Relaxed crystal structures

MnO (P63/mmc), relaxed in r2SCAN+U:
{"group": "P6_3/mmc", "cell": {"a": 3.036, "c": 5.42}, "sites": [["Mn", "2c", "1/3", "2/3", 0.25], ["O", "2a", 0, 0, 0]]}
